Relaxed surfaces of IrGaO4 (Cmmm)

Miller indices refer to the conventional cell with roughly a = 6.3 Å, b = 6.4 Å, c = 3.1 Å. A slab's termination, or an adsorbate's site, needn't be the most stable one. Unless it was free, the lattice is the bulk crystal's, which may come from another functional.

A (010) slab (8 Ga, 8 Ir and 32 O atoms), relaxed in r2SCAN:
48
Lattice="6.1572 0 0 0 6.3148 0 0 0 26.3775" pbc="T T F"
O 1.539 0 7.108
O 4.618 0 7.108
Ir 0 0 8.272
Ir 3.079 0 8.271
O 0 1.966 8.261
O 3.079 1.966 8.26
O 0 4.349 8.261
O 3.079 4.349 8.26
Ga 1.539 3.157 8.52
Ga 4.618 3.157 8.52
O 1.539 0 9.52
O 4.618 0 9.52
O 1.539 3.157 10.413
O 4.618 3.157 10.413
Ga 1.539 0 11.517
Ga 4.618 0 11.517
O 0 1.234 11.57
O 3.079 1.234 11.57
Ir 0 3.157 11.641
Ir 3.079 3.157 11.641
O 0 5.081 11.57
O 3.079 5.081 11.57
O 1.539 3.157 12.854
O 4.618 3.157 12.854
O 1.539 0 13.524
O 4.618 0 13.524
Ir 0 0 14.737
Ir 3.079 0 14.737
O 0 1.924 14.808
O 3.079 1.924 14.807
O 0 4.391 14.808
O 3.079 4.391 14.807
Ga 1.539 3.157 14.861
Ga 4.618 3.157 14.861
O 1.539 0 15.965
O 4.618 0 15.965
O 1.539 3.157 16.857
O 4.618 3.157 16.857
Ga 1.539 0 17.857
Ga 4.618 0 17.857
O 0 1.191 18.117
O 3.079 1.191 18.117
Ir 0 3.157 18.106
Ir 3.079 3.157 18.106
O 0 5.123 18.117
O 3.079 5.123 18.117
O 1.539 3.157 19.27
O 4.618 3.157 19.27
